Relaxed structures: Im-3m W(110) on Pnma YAlO3(001)

6 cells of W(110) on 1 of YAlO3(001), with [1-1-1] along [100]; the film is strained by −3.0% and −4.9% in the plane and +3.2% along its normal. The learned potential PET-MAD placed the film on the substrate, for up to three pairs of terminations. DFT then relaxed up to 6 Å on each side of the interface, with the rest of the substrate held and the rest of the film rigid, and the same atoms of each slab alone.

The interface (Al14O42W36Y14), relaxed in r2SCAN+rVV10:
106
Lattice="5.3082 0 0 0 7.3587 0 0 0 44.8" pbc="T T F"
O 1.717 0.129 7.046
O 1.718 3.551 7.044
O 0.017 5.519 7.585
Y 2.765 1.843 7.881
Y 2.428 5.521 7.852
Al 0.158 3.725 8.008
Al 0.158 7.313 8.009
O 5.098 1.84 8.078
O 3.788 3.954 8.97
O 3.788 7.083 8.973
O 1.081 3.957 9.562
O 1.083 7.078 9.56
O 2.512 1.839 10.093
Y 5.016 5.519 10.439
Al 2.664 0.001 10.525
Al 2.664 3.677 10.525
Y 0.253 1.84 10.579
O 2.791 5.518 10.951
O 4.205 0.337 11.597
O 4.205 3.342 11.597
O 1.565 0.328 12.068
O 1.565 3.351 12.068
O 0.111 5.519 12.683
Al 0 0 13.112
Y 2.93 1.84 13.051
Al 0 3.679 13.112
Y 2.378 5.519 13.173
O 5.197 1.84 13.541
O 3.752 4.001 14.178
O 3.752 7.037 14.178
O 1.098 4.001 14.63
O 1.098 7.037 14.63
O 2.543 1.84 15.267
Y 5.032 5.519 15.635
Al 2.654 0 15.696
Al 2.654 3.679 15.696
Y 0.276 1.84 15.757
O 2.765 5.519 16.125
O 4.21 0.322 16.762
O 4.21 3.357 16.762
O 1.556 0.322 17.214
O 1.556 3.357 17.214
O 0.111 5.519 17.851
Y 2.93 1.84 18.219
Al 0 0 18.28
Al 0 3.679 18.28
Y 2.378 5.519 18.341
O 5.197 1.84 18.709
O 3.741 3.991 19.324
O 3.749 7.049 19.343
O 1.095 3.991 19.805
O 1.091 7.044 19.813
O 2.519 1.836 20.436
Y 5.019 5.508 20.771
Al 2.654 0.016 20.881
Y 0.268 1.827 20.914
Al 2.658 3.658 20.871
O 2.761 5.516 21.248
O 4.199 0.325 21.936
O 4.238 3.352 21.863
O 1.547 0.332 22.458
O 1.547 3.357 22.452
O 0.142 5.526 22.986
Al 5.251 3.698 23.405
Y 2.378 5.527 23.45
Al 5.253 7.343 23.427
Y 2.867 1.862 23.582
O 5.199 1.837 23.966
O 3.676 3.986 24.256
O 3.673 7.064 24.468
W 0.23 1.918 26.096
W 3.776 4.272 26.273
W 1.938 6.795 26.302
W 4.642 6.804 26.306
W 1.123 4.338 26.423
W 2.814 1.901 26.585
W 1.111 0.638 28.635
W 3.803 0.63 28.644
W 0.24 5.543 28.637
W 2.004 3.1 28.676
W 4.673 3.095 28.666
W 2.91 5.554 28.651
W 0.247 1.865 30.96
W 2.899 1.865 30.969
W 1.127 4.324 30.971
W 3.782 4.317 30.956
W 2.016 6.77 30.954
W 4.668 6.769 30.961
W 1.132 0.639 33.258
W 3.786 0.639 33.258
W 2.016 3.092 33.258
W 4.67 3.092 33.258
W 0.247 5.545 33.258
W 2.901 5.545 33.258
W 0.249 1.864 35.552
W 2.903 1.864 35.552
W 1.134 4.317 35.552
W 3.788 4.317 35.552
W 2.018 6.77 35.552
W 4.673 6.77 35.552
W 1.136 0.636 37.785
W 3.79 0.636 37.785
W 2.02 3.089 37.785
W 4.674 3.089 37.785
W 0.251 5.542 37.785
W 2.905 5.542 37.785

The strained slab of Im-3m W(110) alone (W36), relaxed in r2SCAN+rVV10:
36
Lattice="5.3082 0 0 0 7.3587 0 0 0 25.6" pbc="T T F"
W 0.225 1.854 7.082
W 2.879 1.854 7.082
W 1.109 4.307 7.082
W 3.763 4.307 7.082
W 1.994 6.76 7.082
W 4.648 6.76 7.082
W 1.108 0.628 9.341
W 3.763 0.628 9.341
W 1.993 3.081 9.341
W 4.647 3.081 9.341
W 0.224 5.534 9.341
W 2.878 5.534 9.341
W 0.223 1.855 11.656
W 2.877 1.855 11.656
W 1.108 4.308 11.656
W 3.762 4.308 11.656
W 1.993 6.761 11.656
W 4.647 6.761 11.656
W 1.108 0.629 13.952
W 3.762 0.629 13.952
W 1.992 3.082 13.952
W 4.646 3.082 13.952
W 0.223 5.535 13.952
W 2.877 5.535 13.952
W 0.225 1.854 16.247
W 2.879 1.854 16.247
W 1.11 4.307 16.247
W 3.764 4.307 16.247
W 1.994 6.76 16.247
W 4.649 6.76 16.247
W 1.111 0.626 18.479
W 3.766 0.626 18.479
W 1.996 3.079 18.479
W 4.65 3.079 18.479
W 0.227 5.532 18.479
W 2.881 5.532 18.479

The interface (Al14O42W36Y14), relaxed in r2SCAN+rVV10:
106
Lattice="5.3082 0 0 0 7.3587 0 0 0 44.8" pbc="T T F"
O 3.392 0.106 6.979
O 1.704 3.605 7.067
O 0.145 5.619 7.579
Y 2.457 5.644 7.906
Y 2.761 1.975 7.965
Al 4.95 7.308 8.007
Al 0.192 3.791 8.05
O 5.194 1.831 8.173
O 3.8 3.99 8.936
O 3.868 6.945 9.361
O 1.193 7.127 9.393
O 1.087 3.94 9.633
O 2.57 1.857 10.193
Y 0.251 1.824 10.621
Al 2.662 3.687 10.634
Y 5.096 5.529 10.568
Al 2.661 7.352 10.64
O 2.75 5.495 11.082
O 4.232 3.365 11.661
O 4.185 0.361 11.76
O 1.52 0.319 12.104
O 1.568 3.343 12.168
O 0.111 5.519 12.786
Al 0 0 13.216
Y 2.93 1.84 13.155
Al 0 3.679 13.216
Y 2.378 5.519 13.277
O 5.197 1.84 13.645
O 3.752 4.001 14.282
O 3.752 7.037 14.282
O 1.098 4.001 14.733
O 1.098 7.037 14.733
O 2.543 1.84 15.37
Y 5.032 5.519 15.739
Al 2.654 0 15.8
Al 2.654 3.679 15.8
Y 0.276 1.84 15.861
O 2.765 5.519 16.229
O 4.21 0.322 16.866
O 4.21 3.357 16.866
O 1.556 0.322 17.317
O 1.556 3.357 17.317
O 0.111 5.519 17.954
Y 2.93 1.84 18.323
Al 0 0 18.384
Al 0 3.679 18.384
Y 2.378 5.519 18.445
O 5.197 1.84 18.813
O 3.749 4.004 19.434
O 3.775 7.048 19.493
O 1.1 3.99 19.909
O 1.105 7.026 19.891
O 2.556 1.845 20.534
Y 5.046 5.499 20.921
Al 2.64 0.006 20.986
Y 0.252 1.831 21.01
Al 2.673 3.672 20.967
O 2.771 5.514 21.391
O 4.272 3.363 21.976
O 4.119 0.296 22.209
O 1.484 0.411 22.407
O 1.555 3.368 22.525
O 0.194 5.573 23.147
Al 0.106 0.039 23.555
Y 2.882 1.89 23.579
Al 0.036 3.689 23.587
Y 2.445 5.51 23.63
O 5.123 1.776 24.119
O 3.719 3.914 24.319
O 1.782 7.341 24.909
W 3.869 4.106 26.303
W 4.774 1.657 26.351
W 0.38 6.545 26.442
W 2.121 1.619 26.497
W 1.21 4.039 26.477
W 3.088 6.556 26.486
W 1.252 0.401 28.738
W 3.922 0.4 28.724
W 0.373 2.857 28.71
W 3.046 2.86 28.723
W 2.168 5.308 28.735
W 4.814 5.306 28.754
W 2.163 1.635 31.033
W 4.818 1.632 31.041
W 1.278 4.083 31.046
W 3.933 4.083 31.035
W 0.392 6.533 31.035
W 3.043 6.538 31.042
W 1.278 0.406 33.333
W 3.932 0.406 33.333
W 0.393 2.858 33.333
W 3.047 2.858 33.333
W 2.163 5.311 33.333
W 4.817 5.311 33.333
W 2.165 1.633 35.628
W 4.819 1.633 35.628
W 1.28 4.086 35.628
W 3.934 4.086 35.628
W 0.395 6.539 35.628
W 3.049 6.539 35.628
W 1.282 0.408 37.86
W 3.936 0.408 37.86
W 0.397 2.861 37.86
W 3.051 2.861 37.86
W 2.166 5.314 37.86
W 4.821 5.314 37.86
